Relaxed structures from a DFT study of a free-standing 0.76 nm thick (110) film of NiSi2 (Fm-3m); 4 atomic layers

They can include metastable forms, forms that only their symmetry keeps from distorting, and reference structures, such as a clean host or a free molecule. Many lattices were held, and may come from another functional.

A film (4 Ni and 8 Si atoms), relaxed in PBEsol:
12
Lattice="3.8064 0 0 0 5.3831 0 0 0 20.7" pbc="T T F"
Si 0 1.265 7.488
Ni 1.903 2.692 7.512
Si 0 4.118 7.488
Si 1.903 1.341 9.332
Si 1.903 4.043 9.332
Ni 0 0 9.511
Ni 1.903 2.692 11.189
Si 0 1.351 11.368
Si 0 4.032 11.368
Ni 0 0 13.188
Si 1.903 1.427 13.212
Si 1.903 3.956 13.212

A film (4 Ni and 8 Si atoms), relaxed in r2SCAN:
12
Lattice="3.8064 0 0 0 5.3831 0 0 0 20.7" pbc="T T F"
Si 0 1.259 7.503
Ni 1.903 2.692 7.507
Si 0 4.124 7.503
Si 1.903 1.341 9.328
Si 1.903 4.042 9.328
Ni 0 0 9.518
Ni 1.903 2.692 11.182
Si 0 1.351 11.372
Si 0 4.032 11.372
Ni 0 0 13.193
Si 1.903 1.433 13.197
Si 1.903 3.95 13.197
